Relaxed structures: amorphous SiO2/HfO2 with an oxide layer of 75% Gd and 25% La

Each slab has the added oxide between SiO2 below and HfO2 above. Learned potentials melted, quenched and relaxed it. DFT then relaxed only its middle, for up to 12 steps.

A slab (Gd6Hf24La2O108Si24), relaxed in r2SCAN:
164
Lattice="10.5 0 0 0 10.5 0 0 0 29" pbc="T T F"
O 1.267 0.123 5.086
O 0.49 7.967 5.191
O 6.557 0.323 5.281
O 2.345 2.781 5.258
O 9.202 10.196 5.327
O 3.813 0.568 5.398
O 9.549 5.747 5.579
Si 2.338 1.19 5.716
O 1.743 5.409 5.744
O 5.148 8.707 5.687
Si 0.176 9.542 5.659
O 7.135 4.186 5.904
Si 5.132 10.328 5.944
O 4.388 4.452 5.971
Si 0.481 6.482 5.977
O 7.004 6.656 6
Si 2.765 4.144 6.114
Si 7.849 10.387 6.212
Si 8.097 5.47 6.28
Si 6.256 7.944 6.619
Si 5.749 4.013 6.795
O 7.51 8.94 6.883
O 1.971 1.234 7.299
O 5.652 2.505 7.349
O 0.181 9.492 7.273
O 7.8 0.941 7.473
O 5.297 0.058 7.569
O 0.517 6.892 7.551
O 2.685 3.723 7.684
O 8.501 5.274 7.855
O 5.387 7.601 7.949
Si 6.307 1.23 8.121
O 5.978 4.854 8.185
Si 0.326 8.301 8.341
Si 2.272 2.344 8.429
Si 5.523 6.289 8.907
O 1.702 7.933 9.26
O 9.645 8.773 9.334
O 3.331 1.641 9.448
O 1.101 2.912 9.44
Si 8.286 5.6 9.453
O 4.074 6.317 9.62
O 6.28 1.208 9.715
O 6.915 6.458 9.736
Si 2.592 6.804 10.133
O 9.481 6.481 10.171
O 8.319 4.246 10.347
O 1.89 5.334 10.412
Si 1.386 3.824 10.789
Si 9.496 8.013 10.767
Si 3.089 1.365 11.039
Si 6.014 0.64 11.208
O 5.826 9.539 11.322
O 2.273 10.475 11.278
O 2.789 7.74 11.452
O 2.425 2.774 11.627
O 8.176 8.389 11.59
O 4.589 1.347 11.75
O 0.078 3.978 11.704
O 0.26 8.528 11.661
Si 8.981 4.31 11.851
Si 1.84 8.985 11.946
O 7.288 0.996 12.088
O 5.846 7.104 12.255
Si 6.687 8.499 12.261
O 8.632 5.654 12.661
O 8.351 3.201 12.815
O 3.934 5.237 12.943
Si 7.776 1.813 13.429
Si 4.997 6.334 13.401
O 1.957 9.12 13.508
Gd 4.639 3.312 13.835
O 6.935 8.956 13.784
O 9.042 1.071 14.109
O 6.425 2.168 14.23
O 6.052 5.242 14.215
Hf 8.115 5.614 14.621
O 4.604 7.371 14.62
La 9.355 9.125 14.668
O 9.742 6.75 14.82
Gd 2.457 8.679 15.559
Gd 0.101 1.708 15.68
O 8.646 4.062 15.71
O 0.644 10.104 15.675
O 1.363 3.545 15.849
O 4.081 3.7 15.897
Gd 5.968 8.919 15.887
O 7.25 6.904 16.025
Gd 0.561 5.542 16.102
O 7.838 10.088 16.16
Gd 5.071 5.758 16.332
O 2.571 6.561 16.326
O 3.896 10.065 16.459
O 9.245 1.801 17.404
Hf 2.768 3.426 17.404
O 1.667 1.615 17.528
O 9.787 8.106 17.536
O 4.749 7.618 17.642
Hf 8.178 3.577 17.706
O 9.439 5.357 17.716
O 6.754 5.096 17.918
Hf 7.971 0.125 18.049
O 6.831 1.854 18.044
O 2.015 8.652 18.012
O 1.532 5.092 18.097
Hf 8.246 7.002 18.118
O 6.997 8.748 18.104
Hf 2.902 0.103 18.171
O 4.043 4.935 18.279
Hf 2.869 6.763 18.426
O 3.903 2.05 18.498
O 9.476 10.143 19.24
Hf 0.271 8.6 19.335
La 0.143 1.723 19.419
O 9.186 3.648 19.439
O 4.419 10.205 19.379
Hf 5.508 8.517 19.504
Hf 5.538 1.598 19.565
Hf 0.102 5.154 19.591
Hf 5.55 5.28 19.599
O 9.483 6.967 19.761
O 6.837 6.867 19.913
O 1.603 10.33 19.894
O 6.818 0.001 19.967
O 1.503 6.901 19.96
O 4.245 6.939 19.955
O 6.295 3.446 20.053
O 1.428 3.567 20.073
O 0.326 1.678 21.663
O 5.573 1.684 21.668
O 0.318 5.182 21.666
O 5.57 5.178 21.653
O 0.319 8.673 21.668
O 5.573 8.674 21.661
O 2.85 1.677 21.862
O 8.099 1.681 21.856
O 2.844 5.178 21.855
O 8.097 5.181 21.865
O 2.848 8.676 21.856
O 8.098 8.682 21.869
Hf 1.734 3.427 22.146
Hf 6.983 3.431 22.146
Hf 6.985 6.93 22.147
Hf 1.735 10.427 22.148
Hf 1.729 6.928 22.15
Hf 6.986 10.431 22.152
Hf 9.57 1.68 23.245
Hf 4.32 5.177 23.238
Hf 4.319 8.675 23.244
Hf 4.319 1.678 23.251
Hf 9.568 5.179 23.254
Hf 9.571 8.679 23.255
O 0.363 3.431 23.618
O 5.613 3.434 23.619
O 0.362 6.93 23.628
O 5.612 6.924 23.614
O 0.363 10.429 23.618
O 5.612 10.427 23.619
O 3.172 3.429 23.672
O 8.421 3.428 23.675
O 3.172 6.927 23.671
O 8.42 6.93 23.68
O 3.172 10.426 23.675
O 8.424 10.436 23.68

A slab (Gd6Hf24La2O108Si24), relaxed in r2SCAN:
164
Lattice="10.5 0 0 0 10.5 0 0 0 29" pbc="T T F"
O 7.506 3.908 5.036
O 5.923 6.235 5.226
O 10.264 2.8 5.314
Si 8.931 3.667 5.822
Si 6.281 4.722 5.797
O 1.143 0.468 5.944
O 4.933 3.802 5.869
O 3.517 6.931 5.855
O 5.306 8.948 5.868
O 2.437 2.69 5.95
O 9.44 5.187 6.132
Si 5.055 7.336 6.091
O 4.754 1.205 6.161
Si 0.943 2.064 6.229
O 1.452 8.335 6.35
Si 3.985 2.627 6.498
O 1.377 5.684 6.675
Si 4.836 10.209 6.826
Si 2.263 7.018 6.858
Si 1.723 9.815 6.928
O 8.547 2.899 7.205
O 6.855 5.044 7.286
O 3.308 9.922 7.254
Si 10.419 5.594 7.353
O 5.298 7.05 7.679
O 0.447 2.175 7.798
O 3.798 2.827 8.103
O 10.167 6.987 8.13
O 5.816 10.239 8.132
Si 6.586 6.3 8.271
O 7.691 7.498 8.336
Si 9.658 3 8.384
O 2.628 7.058 8.438
O 1.031 9.946 8.35
O 10.247 4.505 8.536
Si 9.09 7.551 9.199
Si 5.243 0.03 9.673
Si 4.109 2.686 9.682
O 9.604 8.998 9.72
O 9.111 2.517 9.794
O 6.223 5.841 9.753
Si 0.671 9.465 9.831
O 5.351 1.651 9.901
Si 2.309 6.864 9.995
O 3.665 10.225 10.021
O 2.782 2.14 10.419
O 1.552 8.219 10.44
O 4.51 4.037 10.479
O 1.28 5.694 10.505
O 9.181 6.549 10.479
O 3.732 6.522 10.723
O 6.128 9.683 10.705
O 1.088 0.163 10.817
Si 5.039 5.531 10.786
Si 2.655 0.621 11.027
Si 8.815 2.954 11.338
Si 10.339 5.771 11.319
O 7.31 3.182 11.709
O 9.75 4.29 11.705
O 8.2 10.044 12.147
Si 6.697 9.441 12.208
O 9.538 1.861 12.314
O 5.721 5.598 12.258
O 3.123 0.543 12.535
O 6.838 7.852 12.491
O 0.176 6.342 12.791
Si 9.028 0.541 13.097
La 5.481 3.159 13.232
Si 5.789 6.894 13.306
O 4.308 7.505 13.333
O 5.81 10.057 13.408
Gd 2.467 6.04 13.604
O 3.798 4.39 13.682
O 10.252 10.331 13.855
Gd 3.559 9.49 14.035
Gd 9.614 4.726 14.309
O 1.982 8.085 14.313
O 8.098 0.991 14.363
O 7.48 3.862 14.798
O 6.29 6.581 14.795
Gd 10.48 8.281 14.75
O 4.953 1.808 15.105
O 1.092 5.357 15.226
O 9.008 6.616 15.161
Gd 6.351 0.165 15.55
Gd 9.748 1.12 15.892
O 10.178 3.262 15.987
O 4.41 9.456 16.099
O 2.55 3 16.306
Si 7.374 3.579 16.381
Hf 7.487 6.824 16.394
O 0.396 9.713 16.362
O 7.449 8.935 16.467
O 7.798 2.065 16.837
Hf 4.305 2.442 16.815
O 5.758 3.824 16.928
Hf 1.25 4.236 16.893
O 7.995 4.833 17.24
O 5.312 0.869 17.638
O 8.899 7.517 17.847
O 2.301 8.437 17.896
O 2.507 0.571 17.986
O 2.153 5.646 17.98
O 6.076 6.503 18.002
Hf 4.006 9.569 18.025
O 9.411 0.221 18.088
Hf 0.83 9.748 18.282
Hf 7.94 9.334 18.435
O 0.968 2.968 18.718
O 5.932 9.239 18.705
Hf 5.933 4.608 18.91
O 4.229 2.858 18.993
La 9.237 2.217 19.394
O 6.941 2.97 19.44
Hf 2.148 6.97 19.377
O 0.377 8.155 19.497
Hf 5.798 1.334 19.568
Hf 2.374 1.823 19.576
Hf 9.296 6.728 19.639
O 3.912 8.097 19.636
Hf 5.787 7.457 19.75
O 7.563 0.404 19.966
O 0.792 0.527 20.005
O 7.54 5.535 20.026
O 4.529 5.56 19.993
O 7.79 8.147 20.038
O 4.042 0.405 20.07
O 0.471 5.651 20.07
O 2.359 1.568 21.696
O 5.86 1.572 21.696
O 9.36 1.567 21.698
O 2.358 6.815 21.68
O 5.856 6.819 21.68
O 9.362 6.816 21.683
O 2.359 4.286 21.881
O 5.861 4.29 21.883
O 9.363 4.286 21.879
O 2.358 9.541 21.888
O 5.861 9.544 21.891
O 9.359 9.54 21.887
Hf 0.609 0.155 22.179
Hf 4.109 0.154 22.178
Hf 7.611 0.156 22.181
Hf 0.611 5.403 22.162
Hf 4.109 5.402 22.162
Hf 7.613 5.402 22.16
Hf 2.36 2.818 23.279
Hf 5.861 2.82 23.278
Hf 9.362 2.82 23.278
Hf 2.358 8.061 23.269
Hf 5.859 8.062 23.269
Hf 9.359 8.064 23.271
O 0.613 6.766 23.639
O 4.108 6.765 23.637
O 7.608 6.768 23.633
O 0.613 1.521 23.655
O 4.111 1.52 23.654
O 7.611 1.523 23.655
O 0.61 3.965 23.697
O 4.109 3.963 23.695
O 7.613 3.965 23.693
O 0.607 9.208 23.701
O 4.107 9.206 23.699
O 7.61 9.208 23.702

A slab (Gd6Hf24La2O108Si24), relaxed in r2SCAN:
164
Lattice="10.5 0 0 0 10.5 0 0 0 29" pbc="T T F"
O 0.204 5.249 5.127
O 2.096 7.242 5.261
O 9.776 2.42 5.382
O 7.091 1.838 5.528
O 10 7.893 5.483
O 7.37 8.236 5.465
O 4.869 7.239 5.596
O 8.949 10.359 5.591
Si 0.604 6.722 5.748
Si 8.625 1.405 6.014
Si 10.411 3.842 5.964
O 4.255 3.054 6.132
Si 3.409 7.758 6.105
Si 8.78 8.806 6.064
O 3.461 9.398 6.13
Si 6.324 7.329 6.318
Si 5.748 2.313 6.415
O 1.421 3.504 6.547
O 7.015 5.874 6.507
O 5.224 0.851 6.936
O 9.135 4.276 6.877
O 2.651 1.291 7.123
Si 2.862 2.906 7.054
Si 3.783 0.12 7.161
O 6.499 3.457 7.287
Si 7.624 4.631 7.331
O 0.657 6.54 7.365
O 3.221 7.095 7.583
O 8.755 1.414 7.657
O 8.639 8.682 7.713
O 6.136 8.044 7.782
Si 1.826 6.92 8.407
O 3.176 3.6 8.512
O 3.758 9.966 8.622
Si 7.291 8.768 8.672
O 7.843 4.937 8.895
O 7.026 10.352 8.92
O 1.533 8.412 9.003
Si 8.173 1.002 9.101
O 2.178 5.875 9.573
Si 2.506 9.563 9.625
O 7.445 2.313 9.744
O 0.829 3.781 9.837
Si 2.406 4.265 9.799
O 1.598 0.38 9.946
O 9.39 0.457 10.011
O 7.603 7.957 10
Si 7.597 3.886 10.121
Si 0.26 0.616 10.897
O 6.17 4.271 10.872
O 3.101 8.893 10.997
O 3.224 3.896 11.127
O 8.886 3.968 11.098
Si 10.49 3.645 11.219
O 4.74 6.785 11.159
Si 8.102 7.605 11.49
O 0.146 2.081 11.596
Si 5.795 5.665 11.701
O 9.639 7.406 11.783
O 7.264 6.266 11.929
Si 3.7 7.75 11.979
O 0.416 10.119 12.101
O 0.514 4.556 12.421
O 7.469 8.773 12.441
Gd 4.378 2.965 12.741
O 2.493 6.95 12.769
O 5.142 5.118 13.079
Gd 0.542 8.331 13.123
O 4.546 8.572 13.123
O 4.547 0.854 13.602
O 2.425 3.048 13.775
Hf 1.692 5.263 13.884
Si 7.604 8.778 14.047
Si 4.87 9.833 14.084
O 9.153 9.221 14.393
O 6.47 9.849 14.511
O 0.308 6.478 14.551
O 0.087 1.502 14.71
O 7.397 7.344 14.804
Si 1.379 2.508 14.902
O 5.622 3.203 14.881
La 8.754 3.205 14.928
O 0.571 3.909 15.23
O 3.131 5.32 15.326
La 5.481 5.532 15.367
O 1.081 9.161 15.479
O 4.111 9.712 15.505
Hf 10.142 10.343 15.89
Gd 4.553 1.553 15.97
O 2.296 1.825 16.049
Gd 9.315 7.004 15.985
O 8.085 5.038 16.295
O 8.386 1.585 16.391
O 8.895 9.041 16.896
Gd 2.795 8.813 17.064
O 4.203 6.909 17.324
Gd 2.529 5.265 17.501
O 0.657 0.288 17.719
O 3.715 3.209 17.698
O 1.125 7.115 17.663
O 3.513 0.332 17.823
O 6.173 0.135 17.854
O 1.047 3.528 17.939
O 6.252 3.525 17.859
O 6.877 7.072 18.066
Hf 2.212 1.847 18.22
Hf 7.43 1.798 18.183
Hf 7.597 5.07 18.317
Hf 7.584 9.036 18.407
O 9.425 5.675 18.806
O 8.609 3.288 18.906
O 8.506 0.38 19.056
Hf 5 7.029 19.224
O 3.89 8.721 19.249
Hf 4.826 3.514 19.444
O 3.887 5.321 19.381
Hf 0.23 7.137 19.444
O 9.225 8.52 19.445
Hf 4.766 0.054 19.46
Hf 10.426 3.802 19.492
Hf 10.35 10.369 19.531
O 3.595 1.836 19.812
O 0.796 1.807 19.886
O 6.199 1.827 19.909
O 6.37 5.243 19.923
O 1.136 5.365 20.001
O 1.173 8.893 19.963
O 6.284 8.911 19.96
O 5.109 0.079 21.593
O 10.36 0.08 21.592
O 5.109 3.579 21.595
O 10.359 3.578 21.59
O 5.109 7.078 21.591
O 10.358 7.084 21.591
O 2.388 0.083 21.787
O 7.638 0.076 21.792
O 2.388 3.582 21.789
O 7.636 3.575 21.789
O 2.387 7.084 21.784
O 7.637 7.08 21.79
Hf 1.273 1.832 22.075
Hf 6.522 1.826 22.078
Hf 1.273 5.334 22.072
Hf 6.523 5.328 22.077
Hf 1.27 8.833 22.073
Hf 6.522 8.829 22.078
Hf 3.857 0.08 23.178
Hf 9.11 0.078 23.18
Hf 3.859 3.581 23.18
Hf 9.11 3.577 23.176
Hf 3.857 7.082 23.175
Hf 9.109 7.081 23.178
O 10.405 1.832 23.548
O 10.405 5.333 23.545
O 5.147 8.829 23.546
O 10.401 8.833 23.548
O 2.711 1.833 23.604
O 5.154 1.829 23.552
O 7.963 1.829 23.605
O 2.713 5.333 23.599
O 5.155 5.333 23.551
O 7.965 5.327 23.6
O 2.706 8.833 23.603
O 7.958 8.829 23.611

A slab (Gd6Hf24La2O108Si24), relaxed in r2SCAN:
164
Lattice="10.5 0 0 0 10.5 0 0 0 29" pbc="T T F"
O 7.592 0.254 5.036
O 5.003 0.852 5.026
O 8.409 8.034 5.041
O 2.281 0.068 5.312
O 10.147 10.115 5.262
O 7.334 5.437 5.413
O 4.732 4.597 5.476
O 6.743 2.852 5.581
Si 8.635 9.6 5.563
Si 6.46 1.243 5.696
O 2.041 4.934 5.749
Si 3.574 0.929 5.824
O 3.147 2.494 5.779
O 9.927 5.965 5.846
Si 8.407 6.592 5.871
Si 6.264 4.363 6.031
Si 3.355 4.049 6.164
Si 0.918 10.482 6.21
Si 0.693 5.272 6.617
O 0.814 1.424 6.933
O 8.428 9.501 7.172
O 3.861 0.274 7.3
O 6.341 0.931 7.288
O 0.218 3.897 7.282
O 7.872 6.981 7.363
O 0.94 9.397 7.414
O 5.873 8.886 7.479
O 6.105 4.55 7.663
O 3.555 4.084 7.79
O 1.153 6.205 7.845
Si 7.405 8.448 7.868
Si 5.293 10.36 7.941
Si 0.314 2.493 8.023
O 9.287 2.164 8.416
Si 4.897 4.13 8.703
Si 0.588 9.18 8.967
Si 1.337 7.004 9.229
O 1.282 2.564 9.309
O 10.346 7.747 9.369
O 2.069 8.487 9.409
O 4.978 2.769 9.507
O 7.359 8.628 9.502
O 5.286 10.347 9.564
O 10.356 10.461 9.579
Si 9.215 1.152 9.705
O 4.591 5.389 9.723
O 7.748 0.61 9.892
O 1.995 5.977 10.319
Si 6.74 9.917 10.336
La 3.549 1.572 10.821
Si 3.511 5.484 10.903
O 9.637 1.982 11.048
Gd 0.808 3.88 11.097
O 3.024 4.103 11.616
O 6.45 9.939 11.878
O 4.125 6.439 12.022
O 1.252 2.133 12.415
Si 10.292 1.446 12.489
O 4.805 2.184 12.497
O 10.314 10.342 12.557
O 10.366 4.773 12.738
O 3.324 10.261 12.657
O 6.562 7.263 12.866
O 9.165 8.095 13.141
O 1.435 8.397 13.2
Si 5.04 6.87 13.305
O 9.206 2.015 13.539
Si 10.456 9.026 13.511
Gd 5.346 0.364 13.564
Si 2.852 9.098 13.668
Si 7.901 7.3 13.793
O 4.219 8.166 13.845
Gd 3.985 3.715 13.914
O 8.377 5.756 14.077
Si 9.943 5.194 14.205
O 5.126 5.631 14.352
Si 8.785 2.591 14.985
O 0.408 6.133 15.027
O 4.465 1.935 15.137
O 10.329 9.475 15.07
O 7.238 3.088 15.16
O 2.652 9.618 15.193
O 6.685 0.355 15.306
O 9.701 3.926 15.286
O 7.489 7.806 15.271
O 2.537 3.811 15.685
O 9.039 1.442 16.07
Gd 8.292 9.713 16.147
La 6.957 5.385 16.277
Hf 3.062 2.122 16.591
Hf 1.285 9.611 16.628
O 1.345 1.156 16.734
Hf 6.345 1.827 16.66
Gd 1.159 5.291 16.925
O 5.291 3.755 16.987
O 0.786 7.709 17.181
O 4.661 0.942 17.469
O 7.457 0.26 17.902
O 7.612 2.918 18.028
O 10.051 9.788 18.049
O 2.972 6.092 18.091
O 8.359 6.545 18.082
Gd 9.707 1.722 18.194
O 5.825 6.191 18.184
O 2.537 9.846 18.286
O 3.232 3.009 18.409
O 0.585 3.481 18.425
Hf 4.406 4.749 18.518
Hf 9.922 7.697 18.662
O 0.44 6.02 19.085
Hf 4.382 10.452 19.158
O 5.736 9.066 19.389
Hf 7.159 6.293 19.719
Hf 1.847 2.912 19.821
Hf 7.334 10.115 19.799
O 5.865 1.207 19.921
O 0.619 1.288 19.912
Hf 7.012 2.939 19.937
Hf 2.112 6.704 19.858
O 5.722 4.49 20.008
Hf 1.478 10.013 19.991
O 8.283 8.215 20.162
O 0.597 8.261 20.193
O 3.105 1.081 20.333
O 8.436 1.364 20.307
O 8.253 4.734 20.319
O 2.946 4.794 20.317
O 3.155 8.439 20.352
O 1.951 3.027 21.962
O 7.2 3.031 21.973
O 1.948 6.531 21.967
O 7.196 6.533 21.979
O 1.947 10.022 21.962
O 7.194 10.026 21.975
O 4.48 3.026 22.163
O 9.727 3.028 22.168
O 4.478 6.527 22.16
O 9.725 6.528 22.167
O 4.476 10.024 22.169
O 9.723 10.024 22.171
Hf 3.366 1.275 22.446
Hf 3.364 4.776 22.445
Hf 3.361 8.275 22.448
Hf 8.615 1.276 22.457
Hf 8.612 4.777 22.46
Hf 8.608 8.276 22.462
Hf 0.705 3.025 23.551
Hf 5.949 3.025 23.557
Hf 0.699 6.525 23.553
Hf 5.944 6.526 23.56
Hf 0.703 10.022 23.552
Hf 5.948 10.024 23.56
O 1.998 1.273 23.916
O 7.245 1.278 23.928
O 1.998 4.772 23.919
O 7.244 4.773 23.934
O 1.998 8.278 23.926
O 7.244 8.28 23.94
O 4.803 1.277 23.98
O 10.058 1.276 23.98
O 4.801 4.778 23.977
O 10.057 4.779 23.982
O 4.801 8.272 23.98
O 10.055 8.273 23.984

A slab (Gd6Hf24La2O108Si24), relaxed in r2SCAN:
164
Lattice="10.5 0 0 0 10.5 0 0 0 30" pbc="T T F"
O 1.678 7.81 5.471
O 2.26 10.498 5.704
O 1.025 2.388 5.914
O 9.948 6.637 5.936
O 1.518 5.007 5.969
O 4.038 8.484 6.123
O 7.526 5.428 6.242
Si 2.509 8.99 6.229
Si 1.042 6.544 6.253
Si 2.102 1.363 6.579
O 3.497 2.172 6.569
O 5.747 3.474 6.644
O 5.216 6.1 6.604
O 5.687 0.768 6.729
Si 0.705 3.779 6.689
O 9.637 4.157 6.662
Si 9.001 5.64 6.791
Si 6.244 4.941 7.09
Si 4.938 7.596 7.132
Si 4.978 2.168 7.183
O 6.199 8.6 7.404
O 2.074 9.091 7.782
O 1.365 6.654 7.852
Si 6.011 10.142 7.87
O 1.629 1.094 8.128
O 0.963 3.523 8.291
O 8.922 6.267 8.283
O 7.383 0.137 8.538
O 4.189 7.248 8.5
O 9.574 1.588 8.587
O 6.573 4.87 8.697
O 4.911 2.234 8.826
Si 1.471 7.997 8.777
Si 0.591 2.062 8.931
O 4.709 10.22 8.896
O 10.448 8.305 9.204
Si 8.236 1.189 9.406
Si 9.466 7.06 9.611
O 7.592 2.643 9.661
Si 4.572 1.024 9.867
Si 3.76 6.964 10.006
Si 6.977 4.071 10.085
O 2.319 7.768 10.121
O 0.792 1.958 10.539
O 8.252 7.823 10.463
O 3.209 1.274 10.632
O 3.427 5.519 10.578
O 10.356 6.129 10.556
O 8.748 0.446 10.729
O 4.847 7.83 10.821
O 7.951 5.051 10.947
O 5.692 0.95 11.055
O 5.985 3.548 11.334
Si 1.9 1.359 11.578
Gd 1.545 5.586 11.752
Si 8.046 8.16 12.022
Si 6.132 2.079 12.136
O 1.72 10.318 12.098
Si 8.874 0.542 12.325
Si 8.623 5.237 12.442
Si 5.029 8.008 12.398
O 6.561 8.519 12.533
O 7.591 1.543 12.697
O 10.063 4.578 12.743
O 8.908 9.405 12.68
O 2.064 2.445 12.752
O 1.706 7.6 12.782
O 8.672 6.874 12.858
Si 2.297 9.13 13.038
O 3.955 9.108 12.992
O 4.74 6.635 13.147
O 10.031 1.193 13.173
O 5.308 2.346 13.48
O 7.636 4.509 13.535
O 2.91 4.658 13.779
Gd 5.403 4.651 13.875
Si 2.28 3.189 14.214
Gd 9.32 2.968 14.303
Gd 10.302 8.224 14.504
O 1.845 9.25 14.592
O 0.873 3.417 15.004
La 3.068 6.877 15.077
O 3.184 2.334 15.215
O 5.206 6.043 15.625
O 0.779 6.609 15.596
La 5.012 1.304 15.696
O 9.077 9.222 15.802
O 7.918 1.756 15.879
O 5.752 3.572 16.315
O 6.333 9.89 16.266
O 9.146 4.146 16.375
Gd 0.733 4.83 16.796
O 2.959 5.165 16.779
Hf 8.313 0.009 16.949
Hf 7.574 3.378 17.152
Hf 4.842 5.202 17.339
O 4.388 0.187 17.931
O 4.832 7.259 17.949
Hf 5.601 9.104 17.91
O 9.978 0.349 17.983
O 6.903 4.959 18.384
O 7.441 1.901 18.479
O 7.448 9.378 18.619
O 2.231 8.01 18.875
O 0.405 5.537 19.072
O 0.321 2.561 19.29
O 4 5.294 19.315
O 4.009 2.411 19.379
Hf 0.202 0.608 19.741
Hf 3.892 7.269 19.84
Hf 4.019 0.518 19.907
Hf 0.718 7.382 19.884
O 4.834 9.062 19.908
O 10.148 9.057 20.066
Hf 7.308 5.363 20.332
Hf 7.376 2.229 20.392
Hf 0.308 4.073 20.44
O 2.122 0.58 20.523
O 8.712 3.828 20.522
Hf 3.964 3.856 20.634
O 6.068 3.759 20.739
Gd 8.04 8.977 20.672
O 8.903 6.703 20.798
O 8.984 0.977 20.853
O 5.788 1.06 20.899
O 5.804 6.62 20.868
O 2.219 6.682 20.981
O 2.09 3.65 21.103
O 0.416 5.081 22.523
O 3.914 5.079 22.52
O 7.416 5.08 22.521
O 0.416 10.335 22.508
O 3.916 10.329 22.509
O 7.413 10.332 22.51
O 0.415 2.36 22.705
O 3.914 2.356 22.704
O 7.415 2.356 22.707
O 0.416 7.606 22.703
O 3.916 7.603 22.715
O 7.416 7.604 22.713
Hf 2.164 1.241 22.991
Hf 5.664 1.24 22.989
Hf 9.165 1.243 22.99
Hf 2.164 6.489 23.004
Hf 5.665 6.489 23.005
Hf 9.166 6.489 23.005
Hf 0.415 3.822 24.103
Hf 3.915 3.822 24.099
Hf 7.415 3.822 24.102
Hf 0.416 9.077 24.09
Hf 3.916 9.078 24.096
Hf 7.416 9.078 24.096
O 2.165 2.672 24.522
O 5.663 2.673 24.52
O 9.165 2.673 24.524
O 2.166 5.115 24.476
O 5.664 5.115 24.474
O 9.164 5.115 24.478
O 2.16 7.928 24.525
O 5.666 7.928 24.528
O 9.169 7.929 24.525
O 2.164 10.368 24.462
O 5.663 10.369 24.463
O 9.162 10.368 24.459

A slab (Gd6Hf24La2O108Si24), relaxed in r2SCAN:
164
Lattice="10.5 0 0 0 10.5 0 0 0 29" pbc="T T F"
O 5.72 2.302 5.23
O 0.426 2.668 5.165
O 3.056 2.138 5.287
O 8.345 2.953 5.317
O 6.562 4.777 5.795
Si 6.883 3.196 5.925
Si 9.728 3.36 6.025
Si 4.426 1.811 6.078
Si 1.737 2.535 6.12
O 4.343 6.039 6.12
O 10.031 4.957 6.15
O 3.531 8.483 6.198
O 1.696 6.511 6.299
O 4.562 0.267 6.454
Si 3.181 6.99 6.7
Si 5.746 5.693 6.844
O 1.871 3.975 6.889
Si 0.891 5.282 6.99
O 1.403 1.349 7.197
O 6.633 6.939 7.332
Si 4.098 9.515 7.321
O 4.299 2.592 7.501
O 6.863 2.815 7.52
O 9.836 2.84 7.58
O 9.449 0.381 8.054
Si 0.095 1.511 8.152
O 5.412 4.876 8.206
O 5.341 8.984 8.21
Si 5.512 3.273 8.32
O 3.284 7.019 8.334
O 7.892 8.933 8.382
O 0.522 5.616 8.529
Si 6.588 8.017 8.536
O 2.936 9.624 8.472
Si 8.611 10.115 9.183
Si 2.631 8.215 9.319
O 7.447 0.679 9.569
O 0.579 1.769 9.644
O 1.077 7.811 9.635
O 5.71 2.784 9.852
Si 0.212 6.45 9.884
O 6.565 7.383 9.996
O 9.147 6.761 10.235
O 9.479 9.617 10.439
Si 6.921 1.815 10.523
O 3.26 8.317 10.801
O 8.109 2.816 11.047
Si 7.692 6.779 10.98
Si 1.182 1.788 11.137
O 0.699 5.502 11.131
O 2.729 2.151 11.23
O 7.204 5.258 11.261
O 6.087 1.234 11.742
O 0.828 0.394 11.851
O 0.36 2.949 11.95
Si 10.06 9.839 11.984
Gd 4.526 2.774 12.117
Si 7.816 4.028 12.118
Si 0.275 4.497 12.322
Si 3.51 7.876 12.336
O 5.041 7.384 12.371
O 7.617 7.604 12.401
O 8.85 0.001 12.784
O 9.195 4.721 12.768
O 2.625 6.6 12.836
O 0.215 8.588 12.761
O 6.766 3.481 13.195
Si 6.227 8.05 13.258
O 5.831 9.617 13.44
O 3.199 9.012 13.477
O 3.977 4.397 13.645
O 1.248 4.651 13.643
Gd 7.287 1.052 13.686
Si 2.725 5.406 13.938
O 4.603 1.632 14.068
O 8.944 2.302 14.677
O 6.336 7.35 14.676
Hf 4.258 10.26 14.675
Gd 8.137 6.255 14.9
La 1.033 8.708 14.888
O 9.215 8.174 15.221
Hf 4.777 3.422 15.424
O 2.767 5.962 15.438
O 2.415 0.166 15.464
La 0.759 2.609 15.496
O 7.269 10.2 15.512
O 2.904 3.098 15.784
O 6.558 4.689 15.767
O 9.968 0.027 15.882
O 9.491 4.61 15.874
Si 8.663 9.533 15.887
O 6.201 2.092 16.018
Hf 7.957 3.151 16.099
O 4.518 9.739 16.675
O 8.05 6.582 17.178
O 0.947 6.603 17.266
O 4.654 6.568 17.382
O 8.497 1.652 17.508
O 4.653 4.076 17.48
Hf 2.802 5.532 17.49
O 1.071 9.43 17.506
O 8.421 9.376 17.543
Hf 2.795 0.088 17.578
Gd 6.344 0.366 17.614
O 1.018 4.122 17.576
O 1.262 1.49 17.821
Hf 6.328 5.528 17.814
Hf 9.821 5.48 17.779
O 8.037 4.156 17.926
Hf 10.048 0.257 18.07
O 4.134 1.397 18.234
O 2.83 6.632 19.132
Gd 1.081 7.955 19.131
Gd 4.61 8.043 19.074
Hf 1.022 3.004 19.227
Hf 4.735 2.997 19.226
Hf 8.079 8.133 19.189
O 6.46 1.843 19.282
Hf 8.2 2.765 19.323
O 6.526 6.912 19.272
O 9.624 6.868 19.263
O 2.914 9.602 19.418
O 6.451 9.523 19.519
O 9.932 1.695 19.567
O 2.857 3.895 19.564
O 9.934 4.26 19.621
O 6.231 4.366 19.654
O 9.782 9.536 19.667
O 1.105 3.125 21.32
O 4.607 3.125 21.317
O 8.115 3.122 21.32
O 1.105 8.376 21.309
O 4.606 8.377 21.31
O 8.11 8.372 21.312
O 1.105 0.403 21.504
O 4.609 0.403 21.506
O 8.108 0.4 21.501
O 1.103 5.65 21.512
O 4.605 5.649 21.513
O 8.108 5.649 21.513
Hf 2.853 4.535 21.803
Hf 6.356 4.537 21.804
Hf 9.855 4.532 21.807
Hf 2.855 9.789 21.79
Hf 6.357 9.786 21.794
Hf 9.856 9.782 21.79
Hf 1.105 1.868 22.9
Hf 4.608 1.871 22.899
Hf 8.109 1.865 22.899
Hf 1.104 7.124 22.896
Hf 4.603 7.125 22.896
Hf 8.106 7.122 22.899
O 2.856 0.721 23.319
O 6.36 0.721 23.322
O 9.854 0.716 23.32
O 2.857 3.162 23.274
O 6.355 3.163 23.274
O 9.857 3.159 23.282
O 2.853 5.975 23.327
O 6.355 5.977 23.326
O 9.853 5.973 23.329
O 2.852 8.416 23.262
O 6.352 8.417 23.268
O 9.856 8.415 23.268
